Relaxed structures: P21/c MoO2(100) on Pmc21 ScAlN2(100) [wurtzite (11-20)]

1 cell of MoO2(100) on 1 of ScAlN2(100), with [010] along [001]; the film is strained by +5.0% and +1.4% in the plane and −2.2% along its normal. The learned potential PET-MAD placed the film on the substrate, for up to three pairs of terminations. DFT then relaxed up to 6 Å on each side of the interface, with the rest of the substrate held and the rest of the film rigid, and the same atoms of each slab alone.

The strained slab of P21/c MoO2(100) alone (12 Mo and 24 O atoms), relaxed in r2SCAN+rVV10:
36
Lattice="4.9339 0 0 0 5.9155 0 0 0 25.92" pbc="T T F"
O 1.009 0.148 6.553
O 0.808 3.106 6.553
Mo 4.788 1.389 7.267
Mo 1.963 4.347 7.267
O 3.244 2.817 7.692
O 3.507 5.775 7.692
O 0.776 1.846 8.859
O 1.041 4.804 8.859
Mo 4.527 0.245 9.38
Mo 2.224 3.204 9.38
O 3.154 1.484 10.091
O 3.596 4.442 10.092
O 0.668 0.173 11.146
O 1.148 3.131 11.146
Mo 2.096 1.386 11.881
Mo 4.655 4.343 11.883
O 3.508 2.752 12.428
O 3.238 5.708 12.427
O 1.037 1.798 13.496
O 0.779 4.754 13.497
Mo 2.19 0.216 14.043
Mo 4.564 3.172 14.04
O 3.607 1.434 14.796
O 3.143 4.394 14.802
O 1.117 0.117 15.839
O 0.7 3.075 15.84
Mo 4.698 1.351 16.556
Mo 2.055 4.31 16.556
O 3.245 2.718 17.084
O 3.504 5.678 17.087
O 0.79 1.722 18.234
O 1.028 4.681 18.239
Mo 4.421 0.172 18.691
Mo 2.333 3.131 18.69
O 3.288 1.491 19.381
O 3.466 4.445 19.38

The interface (12 Al, 12 Mo, 24 N, 24 O and 12 Sc atoms), relaxed in r2SCAN+rVV10:
84
Lattice="4.9339 0 0 0 5.9155 0 0 0 46.08" pbc="T T F"
Sc 2.434 1.011 6.84
Sc 4.901 4.91 6.841
N 4.542 0.983 6.976
N 2.078 4.938 6.976
Al 0.052 1.985 8.52
N 1.951 2.125 8.478
N 4.422 3.794 8.478
Al 2.521 3.933 8.519
Sc 2.454 1.039 10.18
N 4.621 1.086 10.206
N 2.154 4.832 10.207
Sc 4.924 4.878 10.182
Al 0.092 2.013 11.844
N 1.97 2.132 11.844
N 4.437 3.784 11.844
Al 2.559 3.903 11.844
Sc 2.464 1.038 13.505
N 4.626 1.085 13.505
N 2.159 4.83 13.505
Sc 4.931 4.878 13.505
Al 0.092 2.013 15.166
N 1.97 2.132 15.166
N 4.437 3.784 15.166
Al 2.559 3.903 15.166
Sc 2.464 1.038 16.827
N 4.626 1.085 16.827
N 2.159 4.83 16.827
Sc 4.931 4.878 16.827
Al 0.092 2.013 18.488
N 1.97 2.132 18.488
N 4.437 3.784 18.488
Al 2.559 3.903 18.488
Sc 2.464 1.038 20.149
N 4.626 1.085 20.149
N 2.159 4.83 20.149
Sc 4.931 4.878 20.149
Al 0.089 2.022 21.797
N 1.976 2.113 21.829
N 4.444 3.798 21.812
Al 2.564 3.889 21.788
N 4.572 1.108 23.42
N 2.168 4.829 23.446
Sc 2.437 1.018 23.52
Sc 0.001 4.92 23.458
Al 2.607 3.837 24.983
Al 4.897 1.99 25.083
N 1.81 2.123 25.127
N 4.537 3.856 25.117
O 3.922 0.964 26.313
O 2.77 3.981 26.761
Mo 2.308 1.945 27.112
Mo 4.623 4.819 27.057
O 1.223 0.183 27.445
O 0.63 3.086 27.552
O 3.7 5.364 28.719
O 3.206 2.351 28.773
Mo 2.173 0.67 29.188
Mo 4.731 3.667 29.219
O 0.702 1.861 29.92
O 1.25 4.813 29.895
O 3.196 0.613 31
O 3.7 3.588 30.993
Mo 4.63 1.812 31.708
Mo 2.256 4.769 31.71
O 0.839 0.218 32.254
O 1.109 3.177 32.254
O 3.571 2.223 33.323
O 3.314 5.179 33.324
Mo 4.724 0.642 33.869
Mo 2.164 3.597 33.867
O 1.208 1.86 34.623
O 0.744 4.82 34.628
O 3.651 0.543 35.665
O 3.235 3.5 35.666
Mo 2.299 1.777 36.383
Mo 4.589 4.736 36.383
O 1.105 0.188 36.914
O 0.845 3.143 36.911
O 3.324 2.148 38.06
O 3.563 5.106 38.066
Mo 2.022 0.597 38.517
Mo 4.868 3.557 38.517
O 0.889 1.917 39.208
O 1.067 4.871 39.207
